Relaxed structures: Cmce BaB2Se6(001) on F-43m TbNiSb(110)

2 cells of BaB2Se6(001) on 3 of TbNiSb(110), with [010] along [1-1-2]; the film is strained by +0.5% and −3.0% in the plane and +0.8% along its normal. The learned potential PET-MAD placed the film on the substrate, for up to three pairs of terminations. DFT then relaxed up to 6 Å on each side of the interface, with the rest of the substrate held and the rest of the film rigid, and the same atoms of each slab alone.

The interface (16 B, 8 Ba, 30 Ni, 30 Sb, 48 Se and 30 Tb atoms), relaxed in r2SCAN+rVV10:
162
Lattice="4.466 6.3159 0 -8.932 6.3159 0 0 0 56" pbc="T T F"
Sb -6.699 6.381 7.427
Sb -2.233 6.381 7.427
Sb 2.233 6.381 7.427
Tb -2.236 3.202 7.487
Tb 2.23 3.202 7.487
Tb -2.236 9.518 7.487
Ni -0.003 1.513 7.678
Ni -4.47 7.829 7.678
Ni -0.004 7.829 7.678
Sb -4.468 3.17 9.712
Sb -0.002 3.17 9.712
Ni -2.233 4.714 9.728
Ni 2.233 4.714 9.728
Tb -4.465 6.309 9.735
Tb 0 6.309 9.735
Sb -4.468 9.486 9.712
Ni -2.233 11.03 9.728
Tb -4.465 12.625 9.735
Ni 0 1.579 11.96
Tb -2.233 3.158 11.96
Tb 2.233 3.158 11.96
Sb -6.699 6.316 11.96
Sb -2.233 6.316 11.96
Sb 2.233 6.316 11.96
Ni -4.466 7.895 11.96
Ni 0 7.895 11.96
Tb -2.233 9.474 11.96
Tb 0 0 14.193
Sb -4.466 3.158 14.193
Sb 0 3.158 14.193
Ni -6.699 4.737 14.193
Ni -2.233 4.737 14.193
Ni 2.233 4.737 14.193
Tb -4.466 6.316 14.193
Tb 0 6.316 14.193
Sb -4.466 9.474 14.193
Ni 0 1.579 16.427
Tb -2.233 3.158 16.427
Tb 2.233 3.158 16.427
Sb -6.699 6.316 16.427
Sb -2.233 6.316 16.427
Sb 2.233 6.316 16.427
Ni -4.466 7.895 16.427
Ni 0 7.895 16.427
Tb -2.233 9.474 16.427
Tb 0 0 18.66
Sb -4.466 3.158 18.66
Sb 0 3.158 18.66
Ni -6.699 4.737 18.66
Ni -2.233 4.737 18.66
Ni 2.233 4.737 18.66
Tb -4.466 6.316 18.66
Tb 0 6.316 18.66
Sb -4.466 9.474 18.66
Ni 0 1.579 20.892
Tb -2.233 3.158 20.892
Tb 2.233 3.158 20.892
Sb -6.699 6.316 20.892
Sb -2.233 6.316 20.892
Sb 2.233 6.316 20.892
Ni -4.466 7.895 20.892
Ni 0 7.895 20.892
Tb -2.233 9.474 20.892
Tb 0.001 0.002 23.13
Sb -0.029 3.161 23.097
Ni -2.253 4.741 23.124
Ni -6.692 4.752 23.094
Ni 2.218 4.751 23.097
Tb -0.038 6.308 23.139
Sb -4.465 9.47 23.107
Sb 0.004 9.467 23.092
Tb -4.465 6.318 23.157
Ni -0.04 1.624 25.302
Sb 2.184 6.312 25.328
Tb -6.72 9.431 25.284
Tb -2.2 9.455 25.285
Tb -2.278 3.175 25.367
Sb -6.695 6.328 25.382
Ni -4.47 7.854 25.446
Ni -0.011 7.874 25.364
Sb -2.28 6.326 25.484
Sb 0.007 3.351 27.435
Ni -6.703 4.761 27.398
Sb -4.454 9.673 27.365
Sb -4.512 3.261 27.535
Ni 2.23 4.661 27.456
Tb -0.16 0.193 27.621
Ni -2.231 4.729 27.664
Tb 0.02 6.47 27.74
Tb -4.564 6.372 27.967
Se 2.216 6.033 29.445
Se -7.281 5.77 29.49
Se -3.637 8.612 29.708
Se -1.524 5.611 30
Se -0.507 2.408 30.396
Se -4.335 4.796 30.591
B -3.248 10.511 30.749
B -0.647 4.218 31.352
B 2.683 5.611 31.411
B -2.934 5.707 31.756
Ba -6.517 7.855 31.889
Ba 0.153 8.044 31.851
Se -4.855 10.565 31.998
Se -6.18 4.397 32.129
Se -1.131 1.039 32.362
Se 0.991 4.93 32.425
Se -3.211 7.467 32.525
Se -2.051 4.257 32.893
Se -6.773 7.357 35.257
Se -0.074 7.357 35.257
Se -1.413 1.533 35.742
Se -5.151 4.187 35.734
Se 1.548 4.187 35.734
Se -3.646 7.849 35.742
B 1.583 2.411 36.705
Ba -1.873 4.853 36.716
B -5.319 7.293 36.734
B 1.38 7.293 36.734
B -0.65 8.727 36.705
Ba -4.106 11.169 36.716
Se -0.094 1.86 37.69
Se -5.285 5.515 37.703
Se 1.414 5.514 37.703
Se -2.327 8.176 37.69
Se -5.899 8.659 38.187
Se 0.8 8.659 38.187
Se -1.434 5.494 40.44
Se -3.667 11.81 40.44
Se -0.812 2.355 40.923
Se -4.567 5.027 40.937
Se 2.132 5.027 40.937
Se -3.045 8.671 40.923
B -0.854 4.132 41.896
B -2.885 5.567 41.919
B 3.814 5.567 41.919
Ba -6.343 8.011 41.904
Ba 0.356 8.011 41.904
B -3.087 10.448 41.896
Se -0.681 1.027 42.893
Se -5.881 4.693 42.889
Se 0.818 4.693 42.889
Se -2.914 7.343 42.893
Se -2.315 4.196 43.367
Se -4.548 10.512 43.367
Se -6.655 7.522 45.585
Se 0.044 7.521 45.585
Se -1.27 1.476 46.169
Se -5.229 4.264 46.167
Se 1.47 4.264 46.167
Se -3.503 7.791 46.169
Ba -1.827 4.888 46.797
Ba -4.06 11.204 46.797
B 1.666 2.485 47.11
B -5.245 7.372 47.113
B 1.454 7.372 47.113
B -0.567 8.8 47.11
Se 0.063 1.769 48.117
Se -5.38 5.621 48.113
Se 1.319 5.621 48.113
Se -2.17 8.085 48.117
Se -5.764 8.784 48.513
Se 0.935 8.784 48.513

The strained slab of Cmce BaB2Se6(001) alone (16 B, 8 Ba and 48 Se atoms), relaxed in r2SCAN+rVV10:
72
Lattice="4.466 6.3159 0 -8.932 6.3159 0 0 0 32" pbc="T T F"
Se -1.397 5.657 6.822
Se -3.629 11.972 6.822
Se -1 2.486 7.203
Se -4.519 4.972 7.201
Se 2.18 4.973 7.201
Se -3.234 8.801 7.202
B -0.89 4.237 8.218
B -2.905 5.661 8.217
B 3.794 5.66 8.218
B -3.123 10.551 8.218
Ba -6.391 8.07 8.498
Ba 0.308 8.07 8.498
Se -0.852 1.132 9.153
Se -5.844 4.664 9.153
Se 0.855 4.665 9.153
Se -3.086 7.448 9.154
Se -2.318 4.356 9.737
Se -4.55 10.671 9.738
Se -6.878 7.387 11.942
Se -0.179 7.387 11.942
Se -1.518 1.563 12.428
Se -5.255 4.217 12.419
Se 1.444 4.217 12.419
Se -3.751 7.879 12.428
B 1.479 2.441 13.39
Ba -1.977 4.883 13.401
B -5.423 7.323 13.419
B 1.276 7.323 13.419
B -0.754 8.756 13.39
Ba -4.21 11.198 13.401
Se -0.198 1.89 14.375
Se -5.389 5.544 14.388
Se 1.31 5.544 14.388
Se -2.431 8.206 14.375
Se -6.004 8.689 14.872
Se 0.695 8.689 14.872
Se -1.538 5.524 17.126
Se -3.771 11.84 17.126
Se -0.916 2.385 17.608
Se -4.672 5.057 17.622
Se 2.027 5.057 17.622
Se -3.149 8.701 17.608
B -0.958 4.162 18.581
B -2.989 5.597 18.604
B 3.71 5.597 18.604
Ba -6.447 8.04 18.588
Ba 0.252 8.04 18.588
B -3.191 10.478 18.581
Se -0.785 1.057 19.578
Se -5.985 4.723 19.574
Se 0.714 4.723 19.574
Se -3.018 7.373 19.578
Se -2.419 4.226 20.052
Se -4.652 10.542 20.052
Se -6.76 7.551 22.27
Se -0.061 7.551 22.27
Se -1.374 1.505 22.855
Se -5.333 4.294 22.852
Se 1.366 4.294 22.852
Se -3.607 7.821 22.855
Ba -1.931 4.918 23.482
Ba -4.164 11.233 23.482
B 1.562 2.514 23.795
B -5.349 7.401 23.798
B 1.35 7.401 23.798
B -0.671 8.83 23.795
Se -0.041 1.799 24.802
Se -5.485 5.651 24.798
Se 1.214 5.651 24.798
Se -2.274 8.115 24.802
Se -5.868 8.813 25.198
Se 0.831 8.814 25.198
